Relaxed structures from a DFT study of Pd on Al's site at the antiphase boundary on (110) in IrAl (Pm-3m)

They can include metastable forms and reference structures, such as a clean host or a free molecule. Learned potentials proposed many of the starting structures, and made any amorphous part.

A guest at one site (Al65Ir66Pd), relaxed in r2SCAN:
132
Lattice="0 8.4674 0 -8.9811 0 0 -1.4968 0.7234 23.4705" pbc="T T T"
Ir -8.978 1.73 0.925
Ir -5.984 1.731 0.925
Ir -2.99 1.73 0.925
Al -7.481 3.848 0.934
Al -4.487 3.848 0.933
Al -1.494 3.847 0.934
Ir -8.978 5.965 0.925
Ir -5.984 5.965 0.926
Ir -2.991 5.965 0.926
Al -7.481 8.08 0.935
Al -4.487 8.081 0.935
Al -1.494 8.08 0.935
Ir -8.978 3.849 3.028
Ir -5.984 3.85 3.03
Ir -2.991 3.849 3.03
Ir -8.978 8.079 3.033
Ir -5.984 8.082 3.033
Ir -2.992 8.082 3.033
Al -7.48 1.73 3.052
Al -4.488 1.73 3.05
Al -1.495 1.73 3.052
Al -7.482 5.964 3.056
Al -4.488 5.965 3.056
Al -1.494 5.964 3.056
Ir -8.979 1.727 5.127
Ir -5.981 1.729 5.135
Ir -2.996 1.728 5.135
Ir -8.979 5.958 5.139
Ir -5.985 5.963 5.14
Ir -2.992 5.963 5.14
Al -7.479 3.844 5.172
Al -4.488 3.845 5.174
Al -1.497 3.844 5.172
Al -7.48 8.076 5.179
Al -4.488 8.077 5.186
Al -1.496 8.076 5.179
Ir -8.979 3.833 7.219
Ir -5.981 3.834 7.237
Ir -2.995 3.834 7.236
Ir -8.978 8.067 7.235
Ir -5.987 8.068 7.248
Ir -2.989 8.069 7.248
Al -7.463 1.72 7.281
Al -4.488 1.718 7.33
Al -1.513 1.72 7.28
Al -7.484 5.955 7.315
Al -4.488 5.958 7.311
Al -1.492 5.956 7.315
Ir -8.981 1.707 9.24
Ir -6.013 1.604 9.37
Ir -2.963 1.606 9.37
Al -7.466 3.784 9.442
Al -4.488 3.753 9.444
Al -1.511 3.787 9.441
Ir -8.978 5.841 9.358
Ir -5.978 5.842 9.355
Ir -2.998 5.845 9.355
Al -7.503 7.998 9.484
Al -4.487 8.007 9.461
Al -1.474 7.999 9.484
Pd -8.975 0.449 11.507
Al -6.017 0.456 11.668
Al -2.954 0.458 11.669
Ir -7.465 2.646 11.727
Ir -4.487 2.61 11.734
Ir -1.506 2.65 11.721
Al -8.976 4.695 11.659
Al -5.971 4.692 11.656
Al -3.001 4.694 11.656
Ir -4.485 6.852 11.739
Ir -7.431 6.777 11.778
Ir -1.539 6.781 11.779
Al -8.978 2.44 13.759
Al -5.992 2.472 13.786
Al -2.98 2.471 13.783
Al -8.976 6.716 13.789
Al -5.97 6.697 13.808
Al -3.003 6.698 13.809
Ir -7.48 4.589 13.875
Ir -4.486 4.587 13.867
Ir -1.493 4.589 13.874
Ir -7.463 8.811 13.889
Ir -4.486 8.833 13.862
Ir -1.508 8.809 13.886
Al -8.977 4.572 15.923
Al -5.984 4.573 15.929
Al -2.988 4.573 15.929
Al -8.977 8.806 15.926
Al -5.988 8.808 15.924
Al -2.983 8.808 15.922
Ir -7.483 2.46 15.966
Ir -4.486 2.456 15.964
Ir -1.489 2.46 15.965
Ir -7.481 6.68 15.979
Ir -4.486 6.691 15.97
Ir -1.491 6.678 15.979
Al -8.977 2.451 18.047
Al -5.984 2.451 18.044
Al -2.988 2.451 18.044
Ir -7.48 4.564 18.078
Ir -4.486 4.567 18.074
Ir -1.492 4.563 18.079
Al -8.977 6.684 18.052
Al -5.984 6.684 18.051
Al -2.988 6.684 18.051
Ir -7.479 8.802 18.073
Ir -4.486 8.8 18.07
Ir -1.493 8.801 18.073
Ir -7.48 2.449 20.18
Ir -4.487 2.449 20.178
Ir -1.493 2.449 20.18
Al -8.977 4.566 20.17
Al -5.983 4.567 20.169
Al -2.99 4.566 20.169
Ir -7.48 6.684 20.181
Ir -4.487 6.684 20.18
Ir -1.493 6.684 20.181
Al -8.977 8.802 20.168
Al -5.983 8.801 20.167
Al -2.99 8.802 20.168
Al -8.978 2.452 22.286
Al -5.983 2.452 22.285
Al -2.99 2.451 22.285
Ir -7.48 4.569 22.288
Ir -4.487 4.569 22.287
Ir -1.494 4.569 22.288
Al -8.977 6.686 22.288
Al -5.983 6.686 22.287
Al -2.99 6.686 22.287
Ir -7.48 8.803 22.288
Ir -4.487 8.802 22.288
Ir -1.493 8.803 22.288

A guest at one site (Al65Ir66Pd), relaxed in r2SCAN:
132
Lattice="0 8.4674 0 -8.9811 0 0 -1.4968 0.7234 23.4705" pbc="T T T"
Ir -8.978 1.733 0.929
Ir -5.984 1.733 0.928
Ir -2.99 1.732 0.928
Al -7.481 3.849 0.936
Al -4.487 3.849 0.935
Al -1.494 3.849 0.935
Ir -8.978 5.967 0.929
Ir -5.984 5.966 0.929
Ir -2.99 5.966 0.928
Al -7.481 8.083 0.937
Al -4.487 8.083 0.936
Al -1.494 8.083 0.936
Ir -8.978 3.85 3.034
Ir -5.984 3.849 3.033
Ir -2.99 3.849 3.033
Ir -8.978 8.083 3.034
Ir -5.984 8.083 3.034
Ir -2.991 8.083 3.034
Al -7.48 1.731 3.056
Al -4.487 1.731 3.056
Al -1.494 1.731 3.056
Al -7.482 5.965 3.057
Al -4.487 5.965 3.056
Al -1.493 5.965 3.057
Ir -8.978 1.727 5.139
Ir -5.983 1.727 5.139
Ir -2.992 1.727 5.139
Ir -8.978 5.962 5.141
Ir -5.985 5.961 5.139
Ir -2.989 5.961 5.139
Al -7.48 3.842 5.176
Al -4.487 3.842 5.175
Al -1.494 3.842 5.177
Al -7.481 8.076 5.18
Al -4.487 8.077 5.18
Al -1.494 8.076 5.18
Ir -8.977 3.827 7.239
Ir -5.982 3.825 7.235
Ir -2.991 3.825 7.236
Ir -8.977 8.062 7.244
Ir -5.983 8.064 7.241
Ir -2.991 8.065 7.242
Al -7.482 1.714 7.307
Al -4.486 1.715 7.327
Al -1.492 1.713 7.308
Al -7.481 5.949 7.317
Al -4.486 5.95 7.303
Al -1.493 5.95 7.317
Ir -8.978 1.59 9.363
Ir -6.014 1.598 9.369
Ir -2.96 1.599 9.372
Al -4.487 3.742 9.444
Al -7.474 3.764 9.426
Al -1.5 3.765 9.424
Ir -8.978 5.823 9.37
Ir -5.971 5.832 9.351
Ir -3.001 5.833 9.352
Al -4.488 7.999 9.438
Al -7.486 7.98 9.453
Al -1.488 7.98 9.453
Al -5.965 4.703 11.64
Al -3.007 4.704 11.641
Al -8.976 0.474 11.689
Al -5.987 0.453 11.656
Al -2.986 0.452 11.657
Ir -7.426 2.628 11.669
Ir -1.544 2.628 11.664
Al -8.976 4.685 11.665
Ir -7.479 6.843 11.72
Ir -1.492 6.843 11.719
Ir -4.489 6.852 11.725
Ir -4.486 2.609 11.752
Pd -8.979 2.474 13.759
Al -6.006 2.473 13.791
Al -2.966 2.473 13.79
Ir -7.443 4.632 13.836
Ir -1.532 4.634 13.835
Al -8.977 6.706 13.787
Al -5.979 6.71 13.79
Al -2.995 6.71 13.788
Ir -4.487 4.602 13.856
Ir -7.445 8.779 13.868
Ir -4.486 8.833 13.859
Ir -1.527 8.779 13.868
Al -8.978 4.553 15.889
Al -5.986 4.581 15.927
Al -2.988 4.58 15.927
Al -8.978 8.826 15.909
Al -5.979 8.804 15.934
Al -2.995 8.804 15.934
Ir -7.452 2.453 15.991
Ir -4.487 2.463 15.961
Ir -1.522 2.452 15.992
Ir -7.484 6.687 15.978
Ir -4.487 6.692 15.968
Ir -1.491 6.687 15.977
Al -8.978 2.454 18.046
Al -5.984 2.454 18.048
Al -2.99 2.454 18.049
Al -8.978 6.686 18.046
Ir -7.483 4.575 18.08
Ir -4.487 4.571 18.075
Ir -1.49 4.575 18.079
Al -5.986 6.686 18.05
Al -2.988 6.687 18.05
Ir -7.482 8.796 18.083
Ir -4.487 8.802 18.078
Ir -1.491 8.796 18.084
Ir -7.48 2.453 20.183
Ir -4.487 2.453 20.18
Ir -1.493 2.453 20.183
Al -8.978 4.57 20.169
Al -5.985 4.57 20.167
Al -2.988 4.57 20.167
Ir -7.481 6.686 20.188
Ir -4.487 6.686 20.182
Ir -1.493 6.686 20.188
Al -8.978 8.804 20.171
Al -5.985 8.804 20.17
Al -2.989 8.804 20.17
Al -8.978 2.455 22.288
Al -5.983 2.455 22.287
Al -2.99 2.455 22.287
Ir -7.48 4.571 22.292
Ir -4.487 4.571 22.289
Ir -1.493 4.571 22.292
Al -8.978 6.688 22.29
Al -5.984 6.688 22.288
Al -2.99 6.688 22.288
Ir -7.48 8.806 22.293
Ir -4.487 8.805 22.29
Ir -1.494 8.806 22.293

A guest at one site (Al65Ir66Pd), relaxed in r2SCAN:
132
Lattice="0 8.4674 0 -8.9811 0 0 -1.4968 0.7234 23.4705" pbc="T T T"
Ir -8.978 1.731 0.934
Ir -5.984 1.731 0.934
Ir -2.991 1.731 0.931
Al -7.481 3.847 0.939
Al -4.487 3.847 0.938
Al -1.493 3.847 0.938
Ir -8.978 5.966 0.934
Ir -5.984 5.966 0.935
Ir -2.99 5.965 0.931
Al -7.481 8.081 0.939
Al -4.487 8.081 0.939
Al -1.494 8.081 0.939
Ir -8.978 3.847 3.037
Ir -5.984 3.847 3.038
Ir -2.991 3.846 3.036
Ir -8.978 8.081 3.038
Ir -5.984 8.081 3.038
Ir -2.991 8.08 3.037
Al -7.481 1.729 3.058
Al -4.487 1.729 3.058
Al -1.494 1.729 3.058
Al -7.481 5.962 3.058
Al -4.487 5.962 3.058
Al -1.494 5.962 3.058
Ir -8.978 1.723 5.142
Ir -5.985 1.723 5.142
Ir -2.991 1.723 5.141
Ir -8.978 5.957 5.141
Ir -5.984 5.957 5.141
Ir -2.991 5.956 5.141
Al -7.481 3.838 5.18
Al -4.487 3.838 5.18
Al -1.494 3.839 5.179
Al -7.481 8.073 5.18
Al -4.488 8.072 5.18
Al -1.493 8.073 5.18
Ir -8.978 3.823 7.24
Ir -5.984 3.822 7.24
Ir -2.99 3.822 7.24
Ir -8.978 8.058 7.241
Ir -5.984 8.056 7.241
Ir -2.991 8.057 7.241
Al -7.481 1.71 7.315
Al -4.487 1.71 7.313
Al -1.494 1.71 7.315
Al -7.482 5.944 7.313
Al -4.487 5.944 7.312
Al -1.493 5.944 7.314
Ir -8.978 1.589 9.363
Ir -5.981 1.589 9.361
Ir -2.991 1.59 9.362
Al -7.483 3.747 9.445
Al -4.488 3.747 9.441
Al -1.492 3.749 9.444
Ir -8.977 5.824 9.36
Ir -5.984 5.821 9.357
Ir -2.991 5.823 9.358
Al -7.479 7.981 9.444
Al -4.488 7.98 9.447
Al -1.496 7.981 9.444
Al -8.976 0.447 11.644
Al -5.987 4.686 11.649
Al -2.985 4.687 11.65
Al -5.984 0.452 11.655
Al -2.987 0.452 11.656
Ir -7.484 2.613 11.717
Ir -4.486 2.609 11.72
Ir -1.488 2.614 11.716
Al -8.976 4.689 11.655
Ir -7.48 6.833 11.716
Ir -4.487 6.839 11.726
Ir -1.492 6.833 11.715
Al -8.977 2.478 13.796
Al -5.978 2.494 13.775
Al -2.994 2.494 13.774
Ir -7.479 4.611 13.828
Ir -4.486 4.61 13.842
Ir -1.493 4.611 13.827
Al -8.977 6.743 13.8
Al -5.984 6.719 13.781
Al -2.989 6.719 13.78
Ir -7.449 8.852 13.799
Ir -1.522 8.852 13.797
Ir -4.485 8.84 13.854
Ir -7.44 2.517 15.94
Ir -1.533 2.518 15.94
Al -8.977 4.583 15.916
Al -5.979 4.586 15.919
Al -2.994 4.586 15.919
Al -6.016 8.819 15.924
Al -2.956 8.819 15.923
Ir -4.487 2.466 15.956
Ir -7.445 6.649 15.955
Ir -1.527 6.649 15.954
Ir -4.486 6.704 15.956
Pd -8.977 8.819 15.956
Al -8.978 2.425 18.01
Al -5.985 2.459 18.047
Al -2.989 2.459 18.046
Al -8.978 6.713 18.023
Ir -7.485 4.57 18.088
Ir -4.487 4.572 18.077
Ir -1.489 4.57 18.087
Al -5.981 6.683 18.05
Al -2.993 6.684 18.05
Ir -7.44 8.798 18.131
Ir -4.487 8.808 18.068
Ir -1.534 8.798 18.131
Ir -7.483 2.461 20.193
Ir -4.487 2.456 20.185
Ir -1.491 2.462 20.193
Al -8.978 4.57 20.167
Al -5.987 4.57 20.17
Al -2.987 4.57 20.17
Ir -7.482 6.678 20.197
Ir -4.487 6.684 20.187
Ir -1.492 6.678 20.197
Al -8.978 8.804 20.177
Al -5.979 8.805 20.175
Al -2.995 8.805 20.175
Al -8.978 2.454 22.29
Al -5.986 2.455 22.287
Al -2.989 2.455 22.287
Ir -7.482 4.571 22.301
Ir -4.487 4.571 22.295
Ir -1.493 4.571 22.301
Al -8.978 6.687 22.291
Al -5.985 6.687 22.289
Al -2.989 6.687 22.289
Ir -7.48 8.805 22.299
Ir -4.487 8.805 22.294
Ir -1.494 8.805 22.299

A guest at one site (Al65Ir66Pd), relaxed in r2SCAN:
132
Lattice="0 8.4674 0 -8.9811 0 0 -1.4968 0.7234 23.4705" pbc="T T T"
Ir -8.976 1.742 0.947
Ir -5.986 1.742 0.948
Ir -2.991 1.736 0.938
Al -7.481 3.849 0.935
Al -4.491 3.85 0.939
Al -1.49 3.85 0.939
Ir -8.975 5.959 0.947
Ir -5.987 5.959 0.947
Ir -2.991 5.965 0.938
Al -7.482 8.083 0.946
Al -4.484 8.083 0.941
Al -1.497 8.083 0.94
Ir -8.977 3.848 3.05
Ir -5.986 3.847 3.05
Ir -2.991 3.847 3.044
Ir -8.979 8.081 3.047
Ir -5.984 8.081 3.048
Ir -2.991 8.081 3.042
Al -7.482 1.729 3.061
Al -4.489 1.73 3.059
Al -1.493 1.73 3.059
Al -7.482 5.963 3.061
Al -4.489 5.962 3.058
Al -1.493 5.963 3.058
Ir -2.992 1.721 5.147
Ir -2.992 5.956 5.147
Ir -8.979 1.721 5.15
Ir -5.985 1.721 5.15
Al -7.482 3.837 5.184
Al -4.488 3.837 5.182
Al -1.494 3.837 5.182
Ir -8.979 5.956 5.15
Ir -5.985 5.956 5.15
Al -7.482 8.071 5.183
Al -4.488 8.071 5.182
Al -1.495 8.071 5.182
Ir -8.979 3.82 7.248
Ir -5.985 3.82 7.248
Ir -2.992 3.82 7.245
Ir -8.979 8.054 7.248
Ir -5.985 8.053 7.248
Ir -2.992 8.054 7.246
Al -7.482 1.708 7.317
Al -4.488 1.708 7.315
Al -1.494 1.708 7.316
Al -7.482 5.941 7.317
Al -4.488 5.941 7.315
Al -1.494 5.941 7.316
Ir -8.978 1.587 9.366
Ir -5.984 1.586 9.365
Ir -2.991 1.587 9.365
Al -7.482 3.743 9.447
Al -4.488 3.743 9.448
Al -1.495 3.744 9.447
Ir -8.978 5.82 9.366
Ir -5.984 5.82 9.365
Ir -2.991 5.821 9.364
Al -7.482 7.977 9.447
Al -4.488 7.976 9.447
Al -1.494 7.977 9.447
Al -8.976 0.448 11.652
Al -5.982 0.448 11.652
Al -2.989 0.448 11.652
Ir -7.479 2.603 11.728
Ir -4.486 2.603 11.733
Ir -1.494 2.604 11.728
Al -8.976 4.681 11.652
Al -5.982 4.682 11.653
Al -2.988 4.683 11.653
Ir -7.479 6.838 11.728
Ir -4.486 6.837 11.733
Ir -1.492 6.838 11.728
Al -8.976 2.484 13.782
Al -5.985 2.484 13.786
Al -2.987 2.484 13.786
Ir -7.48 4.604 13.842
Ir -4.485 4.605 13.848
Ir -1.491 4.605 13.842
Al -8.976 6.717 13.782
Al -5.985 6.717 13.785
Al -2.987 6.717 13.784
Ir -7.478 8.839 13.844
Ir -1.493 8.839 13.844
Ir -4.485 8.838 13.851
Ir -7.483 2.476 15.938
Ir -4.485 2.471 15.947
Ir -1.488 2.476 15.938
Al -8.976 4.587 15.922
Al -5.986 4.586 15.917
Al -2.985 4.586 15.917
Ir -7.481 6.695 15.936
Ir -4.485 6.699 15.946
Ir -1.49 6.695 15.936
Al -8.976 8.821 15.911
Al -5.98 8.821 15.919
Al -2.991 8.821 15.918
Al -5.982 2.463 18.04
Al -2.99 2.463 18.04
Ir -7.483 4.576 18.039
Ir -1.489 4.576 18.039
Al -5.981 6.69 18.039
Al -2.991 6.689 18.039
Ir -7.441 8.807 17.999
Ir -1.531 8.806 17.998
Al -8.977 2.432 18.071
Ir -4.486 4.576 18.054
Al -8.976 6.72 18.067
Ir -4.486 8.809 18.067
Ir -7.439 2.517 20.175
Ir -4.487 2.454 20.175
Ir -1.535 2.517 20.175
Al -8.977 4.573 20.165
Al -5.977 4.575 20.166
Al -2.996 4.575 20.166
Ir -7.442 6.631 20.171
Ir -1.531 6.632 20.171
Ir -4.486 6.695 20.174
Pd -8.977 8.809 20.174
Al -6.026 8.808 20.167
Al -2.947 8.808 20.166
Al -8.978 2.428 22.258
Al -5.982 2.462 22.291
Al -2.992 2.462 22.291
Ir -7.485 4.575 22.312
Ir -4.487 4.575 22.299
Ir -1.49 4.575 22.312
Al -8.978 6.722 22.257
Al -5.984 6.688 22.289
Al -2.991 6.688 22.289
Ir -4.487 8.808 22.285
Ir -7.441 8.809 22.357
Ir -1.534 8.81 22.355

A guest at one site (Al65Ir66Pd), relaxed in r2SCAN:
132
Lattice="0 8.4674 0 -8.9811 0 0 -1.4968 0.7234 23.4705" pbc="T T T"
Ir -2.991 1.735 0.925
Al -7.481 3.824 0.91
Al -4.486 3.855 0.94
Al -1.496 3.855 0.94
Ir -2.991 5.969 0.939
Al -7.481 8.115 0.906
Al -4.488 8.082 0.939
Al -1.494 8.082 0.939
Ir -9.016 1.738 0.996
Ir -5.946 1.738 0.998
Ir -8.974 5.969 0.953
Ir -5.988 5.969 0.954
Ir -2.991 3.851 3.046
Ir -2.991 8.08 3.045
Al -7.482 1.73 3.068
Al -4.485 1.73 3.061
Al -1.497 1.73 3.06
Ir -8.977 3.857 3.057
Ir -5.986 3.856 3.057
Al -7.482 5.964 3.057
Al -4.492 5.965 3.061
Al -1.49 5.965 3.061
Ir -8.975 8.075 3.055
Ir -5.988 8.075 3.055
Ir -2.992 1.723 5.149
Ir -8.98 1.723 5.156
Ir -5.985 1.723 5.156
Al -7.482 3.839 5.184
Al -4.49 3.839 5.182
Al -1.493 3.839 5.182
Ir -8.978 5.957 5.158
Ir -5.986 5.957 5.158
Ir -2.992 5.957 5.151
Al -7.482 8.072 5.184
Al -4.49 8.072 5.181
Al -1.493 8.072 5.181
Ir -2.992 3.82 7.248
Ir -2.992 8.055 7.248
Al -7.482 1.708 7.319
Al -4.488 1.708 7.317
Al -1.494 1.708 7.318
Ir -8.979 3.82 7.252
Ir -5.985 3.82 7.253
Al -7.482 5.942 7.319
Al -4.488 5.942 7.317
Al -1.494 5.942 7.317
Ir -8.979 8.055 7.252
Ir -5.985 8.055 7.252
Ir -8.979 1.587 9.37
Ir -5.984 1.587 9.369
Ir -2.991 1.587 9.368
Al -7.483 3.744 9.448
Al -4.488 3.743 9.448
Al -1.495 3.743 9.448
Ir -8.979 5.821 9.37
Ir -5.984 5.821 9.369
Ir -2.991 5.821 9.367
Al -7.482 7.977 9.448
Al -4.488 7.976 9.448
Al -1.495 7.977 9.448
Al -8.975 0.447 11.654
Al -5.982 0.447 11.654
Al -2.989 0.447 11.654
Ir -7.479 2.604 11.732
Ir -4.486 2.603 11.734
Ir -1.493 2.604 11.732
Al -8.976 4.681 11.654
Al -5.982 4.681 11.654
Al -2.989 4.682 11.653
Ir -7.479 6.837 11.732
Ir -4.486 6.837 11.735
Ir -1.493 6.837 11.732
Al -8.976 2.482 13.783
Al -5.983 2.482 13.784
Al -2.989 2.482 13.785
Ir -7.479 4.603 13.85
Ir -1.492 4.603 13.849
Al -8.976 6.716 13.783
Al -5.983 6.716 13.785
Al -2.989 6.716 13.785
Ir -7.479 8.838 13.849
Ir -1.492 8.838 13.849
Ir -4.485 4.603 13.854
Ir -4.485 8.838 13.853
Ir -7.478 2.468 15.946
Ir -1.492 2.468 15.945
Al -8.976 4.586 15.918
Al -5.984 4.586 15.921
Al -2.987 4.586 15.921
Ir -7.48 6.701 15.943
Ir -1.491 6.701 15.943
Al -8.976 8.819 15.918
Al -5.984 8.819 15.92
Al -2.987 8.819 15.92
Ir -4.485 2.468 15.952
Ir -4.485 6.701 15.95
Al -8.976 2.461 18.034
Al -5.98 2.461 18.041
Al -2.992 2.461 18.041
Ir -7.483 4.583 18.047
Ir -1.489 4.583 18.046
Al -8.976 6.694 18.045
Al -5.987 6.693 18.04
Al -2.985 6.693 18.04
Ir -7.481 8.801 18.045
Ir -1.491 8.802 18.044
Ir -4.486 4.578 18.056
Ir -4.486 8.807 18.055
Ir -7.442 2.452 20.106
Ir -1.531 2.452 20.104
Ir -7.484 6.689 20.148
Ir -1.489 6.689 20.148
Ir -4.486 2.456 20.177
Al -8.977 4.543 20.195
Al -5.983 4.576 20.163
Al -2.989 4.576 20.163
Ir -4.486 6.689 20.162
Al -8.977 8.834 20.192
Al -5.981 8.803 20.161
Al -2.991 8.803 20.161
Pd -8.977 2.457 22.286
Al -6.029 2.457 22.286
Al -2.945 2.457 22.286
Ir -7.441 4.635 22.289
Ir -4.487 4.569 22.287
Ir -1.534 4.636 22.289
Al -8.977 6.691 22.286
Al -5.977 6.691 22.286
Al -2.997 6.691 22.286
Ir -7.44 8.746 22.283
Ir -1.533 8.746 22.283
Ir -4.487 8.812 22.286
